Relaxed surfaces of Ba2AgO4 (I4/mmm)

Miller indices refer to the conventional cell with roughly a = 4.1 Å, c = 13.1 Å. A slab's termination, or an adsorbate's site, needn't be the most stable one. Unless it was free, the lattice is the bulk crystal's, which may come from another functional.

A (001) slab (2 Ag, 4 Ba and 8 O atoms), relaxed in r2SCAN:
14
Lattice="4.1598 0 0 0 4.1598 0 0 0 26.4231" pbc="T T F"
O 0 0 7.914
Ba 2.08 2.08 8.106
Ag 0 0 9.944
O 2.08 0 9.911
O 0 2.08 9.911
Ba 2.08 2.08 11.806
O 0 0 12.003
O 2.08 2.08 14.42
Ba 0 0 14.617
O 2.08 0 16.512
O 0 2.08 16.512
Ag 2.08 2.08 16.479
Ba 0 0 18.317
O 2.08 2.08 18.509
